Relaxed crystal structures

YAlO3 (Imma), relaxed in r2SCAN+rVV10:
{"group": "Imma", "cell": {"a": 5.191, "b": 7.387, "c": 5.237}, "sites": [["Y", "4e", 0, 0.25, 0.512], ["Al", "4a", 0, 0, 0], ["O", "4e", 0, 0.25, 0.0866], ["O", "8g", 0.25, 0.9526, 0.25]]}

LuAlO3 (R3c), relaxed in r2SCAN+rVV10:
{"group": "R3c", "cell": {"a": 5.214, "c": 12.61}, "sites": [["Lu", "6a", 0, 0, 0.277], ["Al", "6a", 0, 0, 0.0158], ["O", "18b", 0.5839, 0.0055, 0.2608]]}

ScAlO3 (R-3), relaxed in r2SCAN+rVV10:
{"group": "R-3", "cell": {"a": 5.021, "c": 13.678}, "sites": [["Sc", "6c", 0, 0, 0.362], ["Al", "6c", 0, 0, 0.153], ["O", "18f", 0.3145, 0.0259, 0.2447]]}
